Relaxed structures from a DFT study of these cases:
- RuO4 adsorbed on a full inhibitor layer of trimethoxy(propyl)silane (bound by Si(nPr)(OMe)3 + H* → SiC5H13O2* + CH4O; 2.8 per nm²), less one molecule per cell, on amorphous SiO2 with 4.1 OH per nm²
- the reaction O-H* + RuO4 → O-RuO3(OH)* at a full inhibitor layer of trimethoxy(propyl)silane (bound by Si(nPr)(OMe)3 + H* → SiC5H13O2* + CH4O; 2.8 per nm²) on amorphous SiO2 with 4.1 OH per nm²
- the reaction [C5H12O2Si]H* + RuO4 → [C5H12O2Si]ORuO2(OH)* at a full inhibitor layer of trimethoxy(propyl)silane (bound by Si(nPr)(OMe)3 + H* → SiC5H13O2* + CH4O; 2.8 per nm²), less one molecule per cell, on amorphous SiO2 with 4.1 OH per nm²
- the reaction [C5H12O2Si]H* + RuO4 → [C5H12O2Si]ORuO2(OH)* at a full inhibitor layer of trimethoxy(propyl)silane (bound by Si(nPr)(OMe)3 + H* → SiC5H13O2* + CH4O; 2.8 per nm²) on amorphous SiO2 with 4.1 OH per nm²
- RuO4 adsorbed on a full inhibitor layer of trimethoxy(propyl)silane (bound by Si(nPr)(OMe)3 + H* → SiC5H13O2* + CH4O; 2.8 per nm²) on amorphous SiO2 with 4.1 OH per nm²

They can include metastable forms and reference structures, such as a clean host or a free molecule. Learned potentials proposed many of the starting structures, and made any amorphous part.

A slab (C15H48O70RuSi32), relaxed in r2SCAN+rVV10 with the first 34 atoms held:
166
Lattice="12.0481 0 0 -0.1842 12.0409 0 0 0 27.5" pbc="T T F"
H 6.495 8.504 6
H 1.397 2.37 6.221
H 5.891 4.253 6.189
H 11.44 11.547 6.235
O 0.269 11.591 6.618
O 0.771 2.226 6.933
O 8.161 3.645 7.092
H 10.633 4.226 7.212
Si 6.606 3.958 7.436
Si 6.571 8.685 7.449
Si 0.771 0.764 7.654
O 7.192 10.182 7.743
H 2.94 4.14 7.884
Si 9.444 3.98 8.027
O 5.941 2.668 8.148
O 7.549 7.546 8.092
O 5.076 8.57 8.086
O 2.237 0.405 8.21
O 6.488 5.182 8.481
O 9.145 0.083 8.704
O 11.695 0.874 8.784
O 9.067 5.368 8.81
O 3.884 10.753 8.875
O 9.703 2.679 8.951
Si 7.654 6.183 8.968
Si 7.948 10.878 9
Si 3.326 0.06 9.347
Si 10.2 1.178 9.301
Si 4.285 9.267 9.312
O 8.806 9.659 9.647
O 2.968 8.441 9.835
O 6.863 11.426 10.101
O 5.329 9.28 10.562
O 2.308 11.819 10.685
Si 3.011 4.303 9.326
O 3.031 5.898 9.471
O 4.471 1.159 9.658
Si 5.356 2.513 9.657
O 4.368 3.735 9.991
O 1.779 3.619 10.128
O 7.307 6.459 10.519
Si 2.853 7.027 10.579
O 6.537 2.619 10.765
O 10.35 1.117 10.903
Si 9.184 9.469 11.22
O 1.405 6.797 11.278
O 10.656 10.032 11.493
Si 1.293 3.338 11.648
O 11.725 3.307 11.562
O 4.121 7.048 11.604
O 9.01 7.954 11.74
Si 7.112 11.486 11.717
O 9.027 3.185 11.759
Si 10.445 2.386 11.919
Si 4.983 8.404 11.923
O 7.956 0.868 12.04
Si 7.596 2.44 11.973
Si 7.674 7.056 11.969
Si 1.977 0.314 12.111
O 8.156 10.339 12.102
O 1.962 1.946 12.18
O 0.287 11.864 12.316
O 6.409 7.937 12.529
O 1.734 4.587 12.622
Si 1.189 6.124 12.744
Si 11.395 10.654 12.787
O 5.901 11.314 12.787
O 4.013 9.285 12.876
O 7.989 5.89 13.028
O 2.705 11.639 13.244
O 0.251 9.411 13.302
O 10.727 1.845 13.403
O 7.019 2.793 13.443
O 11.737 6.096 13.363
O 1.936 7.208 13.717
Si 3.334 10.313 13.932
O 10.356 11.299 13.868
Si 1.127 8.511 14.32
Si 5.915 11.337 14.432
Si 10.247 0.751 14.484
Si 8.581 5.63 14.512
O 9.287 4.168 14.568
H 0.592 3.015 14.685
O 8.705 1.096 14.825
Si 7.324 1.963 14.824
O 9.694 6.784 14.831
H 2.088 2.05 14.856
Si 11.285 6.522 14.885
O 2.275 9.503 14.863
O 4.475 10.807 14.942
O 6.205 0.801 14.969
H 4.494 7.582 14.981
O 7.008 10.337 15.082
C 1.467 2.826 15.311
O 0.055 7.865 15.348
H 9.664 9.334 15.33
H 2.052 3.742 15.381
H 9.646 3.937 15.443
O 7.421 5.621 15.643
O 11.061 0.921 15.852
O 11.682 5.351 15.927
H 7.008 6.484 15.89
H 7.171 3.892 15.995
C 4.813 7.636 16.023
O 7.121 2.921 16.107
O 6.209 7.932 16.095
O 4.235 2.408 16.362
Si 6.893 9.399 16.432
C 9.596 9.531 16.398
H 4.647 6.666 16.496
H 4.218 8.393 16.538
O 1.062 2.451 16.629
H 9.666 10.607 16.566
O 0.981 11.787 16.592
H 3.032 12.038 16.754
Si 0.241 1.066 16.9
O 8.381 9.014 16.931
H 10.421 9.03 16.9
H 2.183 5.623 17.321
H 2.385 10.482 17.302
C 2.202 11.557 17.279
O 10.134 3.938 17.407
H 4.909 10.442 17.418
Si 11.214 5.18 17.484
H 9.24 0.372 17.759
O 10.409 6.555 17.842
C 5.929 10.247 17.764
Ru 4.8 2.711 17.913
H 6.374 11.237 17.922
O 5.416 4.277 18.043
H 1.329 6.944 18.077
H 8.548 2.91 18.193
H 8.42 4.676 18.331
C 1.735 5.942 18.268
H 2.172 11.931 18.309
O 5.94 1.563 18.388
C 9.102 3.824 18.393
H 0.976 3.938 18.603
C 0.602 4.963 18.627
H 11.071 11.013 18.59
C 11.746 1.087 18.669
C 9.409 0.068 18.796
H 11.211 2.019 18.873
H 5.493 8.471 18.924
O 3.488 2.593 18.966
H 3.629 6.681 19.046
H 9.555 8.022 18.957
H 8.663 11.189 18.973
C 10.262 7.203 19.092
C 5.894 9.477 19.089
C 10.709 11.917 19.091
H 0.614 1.139 19.27
C 2.805 6.031 19.349
H 8.986 0.848 19.434
H 9.529 3.772 19.401
H 11.218 7.605 19.442
H 6.916 9.334 19.454
H 3.218 5.043 19.57
H 0.261 5.156 19.653
H 4.025 10.297 19.814
H 9.867 6.523 19.855
C 5.062 10.192 20.146
H 10.833 11.734 20.163
H 2.388 6.427 20.278
H 5.451 11.196 20.33
H 5.057 9.649 21.094

A slab (C15H48O70RuSi32), relaxed in r2SCAN+rVV10 with the first 34 atoms held:
166
Lattice="12.0481 0 0 -0.1842 12.0409 0 0 0 27.5" pbc="T T F"
H 6.495 8.504 6
H 1.397 2.37 6.221
H 5.891 4.253 6.189
H 11.44 11.547 6.235
O 0.269 11.591 6.618
O 0.771 2.226 6.933
O 8.161 3.645 7.092
H 10.633 4.226 7.212
Si 6.606 3.958 7.436
Si 6.571 8.685 7.449
Si 0.771 0.764 7.654
O 7.192 10.182 7.743
H 2.94 4.14 7.884
Si 9.444 3.98 8.027
O 5.941 2.668 8.148
O 7.549 7.546 8.092
O 5.076 8.57 8.086
O 2.237 0.405 8.21
O 6.488 5.182 8.481
O 9.145 0.083 8.704
O 11.695 0.874 8.784
O 9.067 5.368 8.81
O 3.884 10.753 8.875
O 9.703 2.679 8.951
Si 7.654 6.183 8.968
Si 7.948 10.878 9
Si 3.326 0.06 9.347
Si 10.2 1.178 9.301
Si 4.285 9.267 9.312
O 8.806 9.659 9.647
O 2.968 8.441 9.835
O 6.863 11.426 10.101
O 5.329 9.28 10.562
O 2.308 11.819 10.685
Si 3.008 4.304 9.326
O 3.022 5.899 9.47
O 4.469 1.161 9.658
Si 5.354 2.515 9.658
O 4.367 3.739 9.989
O 1.779 3.618 10.133
O 7.307 6.463 10.518
Si 2.849 7.026 10.581
O 6.528 2.623 10.773
O 10.354 1.112 10.903
Si 9.192 9.475 11.219
O 1.405 6.786 11.29
O 10.665 10.032 11.503
O 11.723 3.305 11.565
O 4.124 7.045 11.599
O 9.025 3.184 11.741
Si 1.293 3.332 11.653
O 9.012 7.96 11.736
Si 7.114 11.488 11.718
Si 10.441 2.385 11.915
Si 4.979 8.405 11.917
O 7.951 0.871 12.041
Si 7.594 2.444 11.977
Si 7.673 7.07 11.965
Si 1.984 0.308 12.116
O 8.167 10.348 12.101
O 1.958 1.939 12.183
O 0.302 11.842 12.342
O 6.408 7.948 12.526
O 1.736 4.574 12.635
Si 1.197 6.113 12.758
Si 11.397 10.64 12.809
O 5.908 11.304 12.791
O 4.002 9.29 12.854
O 7.989 5.914 13.031
O 2.725 11.645 13.245
O 0.224 9.38 13.336
O 10.716 1.848 13.403
O 11.754 6.076 13.401
O 7.038 2.804 13.453
O 1.952 7.201 13.72
Si 3.345 10.312 13.928
O 10.361 11.299 13.883
Si 1.139 8.496 14.333
Si 5.922 11.339 14.438
Si 10.242 0.752 14.49
O 9.327 4.174 14.477
Si 8.61 5.633 14.496
H 0.908 2.296 14.686
H 4.791 7.761 14.723
O 8.697 1.079 14.827
Si 7.323 1.964 14.837
Si 11.307 6.503 14.926
O 9.719 6.779 14.859
O 2.286 9.498 14.853
O 4.491 10.783 14.939
O 6.186 0.812 14.956
H 2.563 1.74 15.052
H 10.068 4.045 15.08
O 7.029 10.358 15.096
C 1.731 2.359 15.402
O 0.103 7.826 15.388
H 9.666 9.325 15.367
H 2.06 3.398 15.458
O 7.459 5.602 15.634
O 11.069 0.981 15.845
C 4.962 7.64 15.792
H 7.085 6.476 15.905
H 7.159 3.868 16.024
O 11.638 5.285 15.952
O 7.141 2.899 16.126
H 4.774 6.6 16.061
O 6.324 7.937 16.113
H 4.274 8.284 16.341
C 9.648 9.548 16.432
Si 6.934 9.437 16.46
H 9.795 10.62 16.572
O 0.583 11.299 16.613
O 1.314 1.946 16.702
Si 0.206 0.761 16.944
H 2.485 6.353 16.853
H 10.452 9.003 16.921
O 4.151 3.243 17.02
O 8.418 9.134 17.021
O 3.841 0.494 17.164
H 9.418 2.973 17.236
H 2.319 10.396 17.275
H 4.852 10.262 17.427
H 8.984 4.68 17.497
H 0.822 9.461 17.488
C 1.262 10.461 17.538
Si 11.694 5.314 17.608
H 9.166 0.372 17.668
C 5.898 10.258 17.754
H 6.19 11.317 17.796
C 9.485 3.81 17.932
H 1.787 4.223 17.933
C 2.29 6.342 17.932
O 10.969 6.746 17.926
Ru 4.191 1.893 18.028
O 10.851 4.08 18.238
H 1.791 7.293 18.154
C 1.359 5.174 18.269
H 4.15 5.356 18.446
H 4.252 7.117 18.477
H 1.177 10.829 18.565
C 9.246 0.204 18.745
C 11.706 0.895 18.702
O 5.735 1.741 18.686
C 3.604 6.268 18.698
H 10.745 10.903 18.783
H 11.339 1.911 18.872
H 8.965 3.536 18.851
H 9.646 7.862 19.004
H 8.37 11.444 19.01
H 5.762 8.571 19.102
H 8.907 1.117 19.238
C 10.46 7.159 19.186
C 6.002 9.638 19.151
C 10.486 11.897 19.165
H 0.571 0.824 19.306
O 3.091 2.09 19.29
H 1.264 5.08 19.359
H 7.037 9.692 19.502
H 3.421 6.26 19.775
H 10.075 6.31 19.76
H 11.241 7.655 19.77
H 4.038 10.265 19.816
C 5.078 10.325 20.149
H 5.334 11.384 20.245
H 10.519 11.814 20.256
H 5.141 9.872 21.141

A slab (C15H48O70RuSi32), relaxed in r2SCAN+rVV10 with the first 34 atoms held:
166
Lattice="12.0481 0 0 -0.1842 12.0409 0 0 0 27.5" pbc="T T F"
H 6.495 8.504 6
H 1.397 2.37 6.221
H 5.891 4.253 6.189
H 11.44 11.547 6.235
O 0.269 11.591 6.618
O 0.771 2.226 6.933
O 8.161 3.645 7.092
H 10.633 4.226 7.212
Si 6.606 3.958 7.436
Si 6.571 8.685 7.449
Si 0.771 0.764 7.654
O 7.192 10.182 7.743
H 2.94 4.14 7.884
Si 9.444 3.98 8.027
O 5.941 2.668 8.148
O 7.549 7.546 8.092
O 5.076 8.57 8.086
O 2.237 0.405 8.21
O 6.488 5.182 8.481
O 9.145 0.083 8.704
O 11.695 0.874 8.784
O 9.067 5.368 8.81
O 3.884 10.753 8.875
O 9.703 2.679 8.951
Si 7.654 6.183 8.968
Si 7.948 10.878 9
Si 3.326 0.06 9.347
Si 10.2 1.178 9.301
Si 4.285 9.267 9.312
O 8.806 9.659 9.647
O 2.968 8.441 9.835
O 6.863 11.426 10.101
O 5.329 9.28 10.562
O 2.308 11.819 10.685
Si 3.017 4.305 9.326
O 3.039 5.9 9.463
O 4.469 1.16 9.658
Si 5.357 2.512 9.657
O 4.373 3.737 9.992
O 1.789 3.626 10.138
O 7.309 6.458 10.52
Si 2.856 7.024 10.576
O 6.539 2.613 10.763
O 10.345 1.116 10.904
Si 9.186 9.469 11.22
O 1.408 6.785 11.271
O 11.724 3.308 11.543
O 10.657 10.036 11.495
O 4.126 7.044 11.599
Si 1.292 3.339 11.653
O 9.012 7.954 11.74
Si 7.111 11.483 11.717
O 9.024 3.185 11.753
Si 10.445 2.392 11.913
Si 4.982 8.402 11.923
Si 7.595 2.44 11.975
Si 7.675 7.058 11.97
Si 1.978 0.313 12.112
O 7.947 0.865 12.056
O 8.159 10.339 12.102
O 1.96 1.946 12.189
O 0.288 11.864 12.321
O 6.409 7.94 12.53
O 1.716 4.584 12.64
Si 1.18 6.126 12.741
Si 11.385 10.662 12.793
O 5.892 11.291 12.774
O 4.007 9.277 12.875
O 7.983 5.898 13.036
O 2.706 11.634 13.244
O 11.721 6.111 13.346
O 0.227 9.417 13.325
O 10.734 1.868 13.401
O 7.018 2.804 13.441
O 1.925 7.214 13.71
Si 3.334 10.306 13.932
O 10.342 11.322 13.861
Si 1.116 8.511 14.326
Si 5.918 11.325 14.418
Si 10.257 0.777 14.485
Si 8.552 5.645 14.531
O 9.23 4.171 14.596
Si 7.323 1.974 14.822
H 0.915 2.68 14.832
O 9.688 6.779 14.847
O 6.221 0.793 14.931
O 8.724 1.136 14.856
Si 11.278 6.514 14.876
O 2.271 9.5 14.862
O 4.48 10.797 14.94
H 2.355 1.633 15.002
H 4.489 7.698 15.128
O 7.019 10.332 15.067
H 9.725 9.333 15.341
O 0.055 7.848 15.358
C 1.763 2.422 15.473
H 9.591 3.93 15.469
H 2.387 3.308 15.594
O 7.381 5.674 15.651
O 11.115 0.946 15.826
O 11.685 5.321 15.893
H 6.998 6.541 15.919
H 7.081 3.874 16.011
O 7.061 2.906 16.112
C 4.799 7.761 16.173
O 6.204 8.009 16.253
C 9.635 9.578 16.396
Si 6.938 9.472 16.469
H 9.671 10.661 16.513
H 4.596 6.806 16.66
H 4.226 8.55 16.665
O 0.662 11.368 16.724
O 1.309 2.015 16.767
O 4.199 1.026 16.925
O 8.428 9.05 16.933
H 10.468 9.131 16.936
Si 0.211 0.818 16.966
H 2.648 11.053 17.222
O 10.134 3.86 17.321
O 4.341 3.742 17.427
Si 11.206 5.107 17.439
H 2.134 5.744 17.384
H 5.062 10.724 17.42
H 1.531 9.714 17.552
C 1.646 10.799 17.574
O 10.406 6.47 17.842
C 6.069 10.469 17.768
H 6.598 11.43 17.846
H 9.567 0.299 18.134
Ru 4.458 2.2 18.098
H 8.692 2.683 18.181
H 8.357 4.423 18.243
C 9.138 3.664 18.33
H 1.225 6.89 18.34
H 1.012 3.822 18.4
C 1.676 5.89 18.367
C 0.59 4.818 18.566
H 1.538 11.141 18.61
C 11.542 0.993 18.664
O 5.977 1.981 18.793
H 11.268 2.043 18.801
H 10.416 11.088 18.782
C 10.319 0.098 18.906
H 9.62 7.97 18.961
C 10.204 7.062 19.111
H 5.479 8.845 19.068
C 5.994 9.809 19.148
O 3.292 2.035 19.304
H 9.58 3.71 19.331
H 3.55 6.558 19.252
H 0.266 0.789 19.416
C 2.745 5.846 19.45
H 3.185 4.849 19.515
H 7.006 9.58 19.5
H 0.235 4.837 19.605
H 11.157 7.317 19.585
H 9.647 6.397 19.778
H 4.256 10.903 19.84
C 5.278 10.688 20.166
C 9.693 0.295 20.281
H 5.793 11.645 20.281
H 9.368 1.33 20.418
H 2.319 6.08 20.428
H 8.636 11.693 20.416
H 10.407 0.066 21.075
H 5.223 10.214 21.148

A slab (C15H48O66Si32), relaxed in r2SCAN+rVV10 with the first 34 atoms held:
161
Lattice="12.0481 0 0 -0.1842 12.0409 0 0 0 30" pbc="T T F"
H 6.495 8.504 6
H 1.397 2.37 6.221
H 5.891 4.253 6.189
H 11.44 11.547 6.235
O 0.269 11.591 6.618
O 0.771 2.226 6.933
O 8.161 3.645 7.092
H 10.633 4.226 7.212
Si 6.606 3.958 7.436
Si 6.571 8.685 7.449
Si 0.771 0.764 7.654
O 7.192 10.182 7.744
H 2.94 4.14 7.884
Si 9.444 3.98 8.027
O 5.941 2.668 8.148
O 7.549 7.546 8.092
O 5.076 8.57 8.086
O 2.237 0.405 8.21
O 6.488 5.182 8.481
O 9.145 0.083 8.704
O 11.695 0.874 8.784
O 9.067 5.368 8.81
O 3.884 10.753 8.875
O 9.703 2.679 8.951
Si 7.654 6.183 8.968
Si 7.948 10.878 9.001
Si 3.326 0.06 9.346
Si 10.2 1.178 9.301
Si 4.285 9.267 9.312
O 8.806 9.659 9.647
O 2.968 8.441 9.835
O 6.863 11.426 10.101
O 5.329 9.28 10.562
O 2.308 11.819 10.685
Si 3.009 4.304 9.328
O 3.025 5.899 9.473
O 4.469 1.161 9.658
Si 5.357 2.514 9.66
O 4.369 3.739 9.989
O 1.782 3.619 10.137
O 7.308 6.458 10.521
Si 2.849 7.027 10.583
O 6.527 2.621 10.78
O 10.353 1.111 10.902
Si 9.189 9.471 11.218
O 1.406 6.789 11.292
O 10.664 10.022 11.494
O 11.72 3.309 11.56
O 4.121 7.05 11.605
O 9.026 3.179 11.744
Si 1.289 3.336 11.655
O 9.011 7.957 11.737
Si 7.112 11.484 11.719
Si 10.444 2.383 11.917
Si 4.98 8.407 11.919
O 7.951 0.866 12.042
Si 7.596 2.439 11.984
Si 7.674 7.064 11.969
Si 1.972 0.312 12.109
O 8.165 10.343 12.102
O 1.949 1.942 12.19
O 0.29 11.844 12.319
O 6.407 7.942 12.526
O 1.731 4.576 12.64
Si 1.197 6.116 12.76
Si 11.401 10.633 12.794
O 5.904 11.3 12.789
O 4.005 9.299 12.856
O 7.999 5.912 13.038
O 2.704 11.643 13.239
O 0.244 9.382 13.311
O 10.733 1.839 13.399
O 11.751 6.085 13.399
O 7.053 2.796 13.466
O 1.952 7.201 13.726
Si 3.334 10.32 13.924
O 10.37 11.282 13.877
Si 1.139 8.502 14.33
Si 5.914 11.334 14.436
Si 10.265 0.739 14.483
O 9.354 4.159 14.471
Si 8.623 5.611 14.499
H 4.657 7.985 14.698
O 8.721 1.059 14.822
Si 7.35 1.948 14.845
H 1.316 2.166 14.868
Si 11.316 6.506 14.929
O 9.723 6.76 14.883
O 2.283 9.504 14.857
O 4.465 10.821 14.939
O 6.212 0.799 14.957
H 10.094 4.026 15.075
O 6.986 10.316 15.092
H 2.749 1.227 15.37
O 0.093 7.843 15.378
H 9.612 9.298 15.365
O 7.471 5.557 15.634
H 4.821 6.472 15.591
C 2.041 2.002 15.672
C 4.919 7.556 15.66
O 11.112 0.959 15.827
H 2.591 2.931 15.835
H 7.057 6.425 15.871
H 7.208 3.847 16.035
O 11.675 5.296 15.951
O 6.277 7.851 15.996
O 7.19 2.878 16.139
H 4.234 7.932 16.423
Si 6.861 9.345 16.417
C 9.564 9.502 16.433
H 2.613 5.651 16.537
H 9.666 10.576 16.591
O 0.378 11.098 16.694
O 1.39 1.651 16.887
H 10.381 8.984 16.929
Si 0.137 0.613 17.002
O 8.338 9.032 16.991
H 4.736 10.093 17.358
H 2.23 10.489 17.405
H 9.037 0.352 17.544
H 9.082 3.308 17.525
H 0.924 9.28 17.457
Si 11.79 5.284 17.604
C 2.595 5.715 17.631
C 1.165 10.335 17.6
H 9.012 5.07 17.737
C 5.768 10.071 17.722
H 4.769 5.873 17.841
H 1.606 3.809 17.947
H 4.142 4.225 17.928
H 2.428 6.773 17.867
H 6.043 11.123 17.866
O 11.255 6.782 17.989
C 9.403 4.137 18.154
O 10.827 4.146 18.247
C 1.442 4.869 18.177
C 3.937 5.263 18.2
C 9.048 0.259 18.633
H 0.953 10.602 18.641
C 11.538 0.814 18.723
H 11.225 1.855 18.848
H 10.465 10.874 18.836
H 5.562 8.271 18.903
H 8.106 11.567 18.917
H 8.748 1.229 19.038
H 9.927 7.863 19.107
C 5.837 9.321 19.057
H 8.988 4 19.155
C 10.236 11.896 19.159
H 1.431 4.928 19.273
H 3.929 5.323 19.291
C 10.774 7.19 19.261
H 0.364 0.7 19.376
H 6.87 9.31 19.418
H 11.558 7.723 19.806
H 3.884 9.922 19.783
H 10.442 6.338 19.862
C 4.926 9.936 20.113
H 5.197 10.978 20.296
H 10.194 11.861 20.253
H 4.987 9.399 21.062

A slab (C15H48O66Si32), relaxed in r2SCAN+rVV10 with the first 34 atoms held:
161
Lattice="12.0481 0 0 -0.1842 12.0409 0 0 0 30" pbc="T T F"
H 6.495 8.504 6
H 1.397 2.37 6.221
H 5.891 4.253 6.189
H 11.44 11.547 6.235
O 0.269 11.591 6.618
O 0.771 2.226 6.933
O 8.161 3.645 7.092
H 10.633 4.226 7.212
Si 6.606 3.958 7.436
Si 6.571 8.685 7.449
Si 0.771 0.764 7.654
O 7.192 10.182 7.744
H 2.94 4.14 7.884
Si 9.444 3.98 8.027
O 5.941 2.668 8.148
O 7.549 7.546 8.092
O 5.076 8.57 8.086
O 2.237 0.405 8.21
O 6.488 5.182 8.481
O 9.145 0.083 8.704
O 11.695 0.874 8.784
O 9.067 5.368 8.81
O 3.884 10.753 8.875
O 9.703 2.679 8.951
Si 7.654 6.183 8.968
Si 7.948 10.878 9.001
Si 3.326 0.06 9.346
Si 10.2 1.178 9.301
Si 4.285 9.267 9.312
O 8.806 9.659 9.647
O 2.968 8.441 9.835
O 6.863 11.426 10.101
O 5.329 9.28 10.562
O 2.308 11.819 10.685
Si 3.017 4.302 9.329
O 3.014 5.895 9.485
O 4.473 1.162 9.663
Si 5.363 2.514 9.661
O 4.381 3.743 9.991
O 1.796 3.596 10.131
O 7.306 6.463 10.52
Si 2.841 7.029 10.591
O 6.558 2.631 10.764
O 10.345 1.09 10.901
Si 9.198 9.475 11.218
O 1.398 6.79 11.303
O 10.672 10.027 11.5
O 11.746 3.273 11.556
O 4.119 7.052 11.605
Si 1.318 3.323 11.655
O 9.014 7.96 11.727
Si 7.113 11.477 11.719
O 9.063 3.166 11.832
Si 10.487 2.336 11.922
Si 4.969 8.414 11.922
O 7.959 0.862 12.029
Si 7.597 2.426 11.986
Si 7.662 7.092 11.962
Si 1.987 0.304 12.12
O 8.171 10.344 12.101
O 1.98 1.935 12.197
O 0.294 11.857 12.32
O 6.404 7.976 12.521
O 1.751 4.575 12.622
Si 1.196 6.107 12.774
Si 11.407 10.643 12.802
O 5.907 11.307 12.789
O 3.998 9.295 12.865
O 7.955 5.959 13.054
O 0.261 9.403 13.322
O 2.711 11.633 13.253
O 10.749 1.836 13.419
O 11.763 6.035 13.435
O 7.044 2.796 13.457
H 9.324 3.871 13.579
O 1.949 7.2 13.728
Si 3.339 10.309 13.945
O 10.365 11.295 13.872
Si 1.139 8.498 14.34
Si 5.92 11.346 14.438
Si 10.257 0.741 14.509
O 9.292 4.218 14.48
Si 8.591 5.678 14.519
O 8.709 1.087 14.811
H 0.802 3.005 14.755
H 4.929 7.739 14.831
Si 7.329 1.962 14.855
O 9.724 6.795 14.863
O 2.291 9.488 14.875
O 4.488 10.798 14.946
O 6.187 0.819 14.951
Si 11.307 6.486 14.959
H 2.285 2.063 15.08
O 7.03 10.377 15.097
O 0.077 7.849 15.369
H 9.577 9.269 15.368
C 1.603 2.821 15.476
H 2.155 3.751 15.621
O 7.483 5.637 15.694
O 11.075 0.909 15.869
C 5.082 7.685 15.91
O 11.679 5.353 16.04
H 7.179 6.513 16.029
O 7.149 2.895 16.14
H 7.229 3.861 16.064
H 4.896 6.663 16.24
O 6.436 8.017 16.237
H 4.377 8.353 16.407
C 9.697 9.533 16.418
Si 6.976 9.557 16.53
H 10.061 10.557 16.489
O 1.048 11.793 16.527
O 1.06 2.427 16.731
H 9.677 3.236 16.843
H 2.275 6.441 16.786
Si 0.263 1.017 16.925
H 10.416 8.858 16.873
H 2.69 10.658 16.939
H 3.159 0.363 17.05
O 8.464 9.411 17.129
C 2.258 11.603 17.256
H 4.863 10.21 17.601
H 6.034 11.499 17.629
Si 11.633 5.397 17.688
C 9.579 3.691 17.829
H 8.878 4.528 17.762
C 5.921 10.42 17.79
C 2.248 6.469 17.882
O 10.762 6.764 17.946
H 0.916 8.188 17.967
H 2.628 8.606 18.003
H 1.682 4.391 18.194
H 3.265 6.23 18.213
O 10.852 4.116 18.311
C 1.891 7.876 18.347
H 2.072 11.559 18.334
C 1.288 5.391 18.403
H 9.729 11.842 18.373
H 9.176 2.953 18.524
C 11.735 0.927 18.676
H 11.123 10.843 18.713
H 11.251 1.874 18.927
H 6.707 7.953 18.981
H 9.581 8.01 19.045
C 10.631 11.782 18.991
C 10.284 7.193 19.212
C 6.27 10.068 19.244
H 0.577 0.884 19.316
H 1.863 7.927 19.439
H 5.02 8.297 19.366
H 7.313 10.334 19.437
H 1.211 5.459 19.495
C 6.051 8.596 19.573
H 9.77 6.381 19.735
H 11.107 7.552 19.838
H 5.663 10.684 19.914
C 10.231 11.727 20.46
H 6.251 8.393 20.627
H 9.58 10.875 20.665
H 9.883 0.595 20.752
H 11.111 11.64 21.102
